Relaxed point defects in BeGeN2 (Pmc21)

Each is one defect in a periodic cell, named by the atoms that it adds and removes. Nearby atoms may have rearranged, and its site needn't be the most stable one. Unless it was free, the lattice is the bulk crystal's, which may come from another functional.

Ga in place of one Ge atom (Be24GaGe23N48, charge -1), loosely relaxed in r2SCAN:
96
Lattice="0 -10.2071 0 8.9325 -5.1036 0 0 -5.1036 9.6674" pbc="T T T"
Ge 4.468 -11.107 0.003
Ga 1.489 -6.014 0.012
Ge 7.438 -6.003 0.003
N 5.956 -13.527 1.752
N 0.001 -8.423 1.754
N 2.98 -8.424 1.754
N 5.958 -8.424 1.753
N 0.003 -3.318 1.755
N 2.977 -3.318 1.756
N 1.487 -11.106 1.874
N 4.464 -11.107 1.879
N 7.439 -11.109 1.876
N 1.487 -6.015 1.932
N 4.467 -6.007 1.877
N 7.443 -6.004 1.879
Ge 7.446 -14.411 2.412
Be 2.973 -11.925 2.414
Be 5.957 -11.92 2.41
Ge 1.489 -9.307 2.412
Ge 4.466 -9.307 2.413
Ge 7.45 -9.313 2.408
Be 0.02 -6.806 2.415
Be 2.954 -6.807 2.415
Be 5.951 -6.817 2.411
Ge 1.489 -4.23 2.407
Ge 4.462 -4.21 2.406
Be 0.002 -1.718 2.414
N 0 -11.987 4.171
N 2.974 -11.987 4.17
N 5.952 -11.991 4.168
N 8.925 -11.994 4.18
N 2.98 -6.891 4.18
N 5.954 -6.887 4.168
N 4.467 -14.411 4.286
N 7.443 -14.409 4.289
N 1.489 -9.304 4.289
N 4.469 -9.306 4.29
N 7.445 -9.307 4.288
N 1.489 -4.193 4.295
Ge 7.444 -16.206 4.837
Be 2.974 -13.597 4.829
Be 5.954 -13.597 4.829
Ge 1.488 -11.098 4.849
Ge 4.464 -11.103 4.837
Ge 7.442 -11.103 4.839
Be 0.001 -8.491 4.836
Be 2.978 -8.491 4.836
Be 5.957 -8.493 4.829
Ge 1.487 -5.995 4.827
Ge 4.465 -6 4.838
Be 0.006 -3.389 4.83
N 0 -13.531 6.58
N 2.981 -13.532 6.579
N 5.957 -13.528 6.585
N 0.002 -8.427 6.584
N 2.979 -8.428 6.584
N 5.957 -8.423 6.585
N 4.466 -16.209 6.711
N 7.436 -16.209 6.706
N 1.488 -11.105 6.716
N 4.471 -11.105 6.706
N 7.441 -11.106 6.712
N 1.488 -6.005 6.707
Ge 1.489 -14.411 7.249
Be -0.001 -6.821 7.247
Be 2.975 -6.821 7.247
Be 5.952 -17.025 7.253
Be 8.927 -17.03 7.274
Ge 4.467 -14.41 7.255
Ge 7.448 -14.413 7.255
Be 2.981 -11.928 7.274
Be 5.954 -11.922 7.252
Ge 1.489 -9.308 7.288
Ge 4.465 -9.309 7.255
Ge 7.445 -9.307 7.256
N 5.947 -17.097 9.004
N 8.902 -17.123 8.984
N 3.007 -12.02 8.984
N 5.958 -11.995 9.004
N 8.926 -11.984 9.002
N 2.978 -6.881 9.001
N 1.491 -14.413 9.122
N 4.475 -14.418 9.128
N 7.444 -14.415 9.127
N 1.49 -9.266 9.132
N 4.468 -9.312 9.127
N 7.437 -9.314 9.129
Be 5.951 -18.703 9.66
Be 8.929 -18.679 9.654
Ge 7.462 -16.226 9.661
Be 2.983 -13.576 9.653
Be 5.96 -13.6 9.66
Ge 4.446 -11.121 9.662
Be 0.025 -8.5 9.655
Be 2.953 -8.5 9.655
Ge 1.487 -6.001 9.665

Ga in place of one Ge atom (Be24GaGe23N48, charge +1), loosely relaxed in r2SCAN:
96
Lattice="0 -10.2071 0 8.9325 -5.1036 0 0 -5.1036 9.6674" pbc="T T T"
Be 6.016 -13.586 0.018
Ge 7.416 -10.97 0.015
Be 5.896 -8.456 0
Ge 4.486 -6.011 0.013
Ge 1.511 -0.947 0.01
Be 0.026 -8.806 0.106
Be 3.316 -3.253 0.123
Ga 1.676 -6.2 0.205
N 0.012 -8.43 1.724
N 8.928 -8.439 1.736
N 2.992 -3.344 1.743
N 5.958 -13.529 1.757
N 2.991 -8.421 1.761
N 5.95 -8.42 1.769
N 1.499 -11.117 1.875
N 4.479 -11.107 1.868
N 7.456 -11.096 1.875
N 4.471 -6.014 1.888
N 7.453 -6.008 1.865
N 1.513 -6.032 2.025
Ge 7.442 -14.418 2.416
Be 2.999 -11.924 2.413
Be 5.964 -11.918 2.418
Ge 1.512 -9.311 2.419
Ge 4.471 -9.311 2.439
Ge 7.441 -9.299 2.447
Be 0.011 -6.801 2.441
Be 5.952 -6.824 2.425
Be 8.929 -6.83 2.406
Ge 1.48 -4.221 2.422
Ge 4.483 -4.231 2.445
Be 2.993 -6.826 2.491
N 8.923 -17.102 4.147
N 3.001 -12.009 4.138
N 5.958 -11.987 4.164
N 8.924 -11.993 4.179
N 2.988 -6.906 4.223
N 5.954 -6.893 4.172
N 4.464 -14.42 4.305
N 7.441 -14.401 4.275
N 1.484 -9.308 4.28
N 4.46 -9.306 4.313
N 7.445 -9.301 4.317
N 1.485 -4.189 4.303
Ge 7.441 -16.198 4.808
Be 2.976 -13.603 4.832
Be 5.947 -13.588 4.825
Be 8.916 -13.591 4.821
Ge 1.505 -11.124 4.76
Ge 4.47 -11.107 4.832
Ge 7.442 -11.105 4.844
Be 5.957 -8.491 4.846
Ge 1.488 -5.998 4.834
Be 0.003 -3.373 4.843
Be 2.965 -8.504 4.852
Ge 4.476 -6.01 4.858
N 8.931 -18.581 6.642
N 2.973 -13.537 6.581
N 5.926 -13.507 6.569
N 8.905 -13.526 6.559
N 1.522 -11.144 6.603
N 5.949 -8.421 6.608
N 4.468 -16.222 6.729
N 7.43 -16.181 6.674
N 4.471 -11.105 6.703
N 7.451 -11.1 6.718
N 2.935 -8.45 6.652
N 1.486 -5.999 6.716
Be 5.972 -17.017 7.243
Ge 1.485 -14.408 7.248
Ge 4.457 -14.415 7.243
Ge 7.401 -14.385 7.236
Be 2.994 -11.933 7.238
Be 5.947 -11.907 7.242
Be 0.028 -11.806 7.159
Ge 1.421 -9.393 7.179
Ge 7.449 -9.303 7.247
Be 0.01 -6.828 7.237
Ge 4.457 -9.319 7.252
Be 2.969 -6.83 7.255
N 0.124 -11.247 8.822
N 6.014 -17.092 9.01
N 3.076 -12.053 8.966
N 5.963 -11.964 8.994
N 0.884 -9.793 8.955
N 0.028 -6.94 8.999
N 3.013 -6.92 9.022
N 1.486 -14.431 9.137
N 4.444 -14.418 9.119
N 7.277 -14.314 9.117
N 4.495 -9.307 9.134
N 7.495 -9.307 9.136
Ge 4.511 -16.185 9.666
Be 8.779 -13.661 9.651
Be 3.022 -13.617 9.662
Ge 7.462 -11.144 9.663
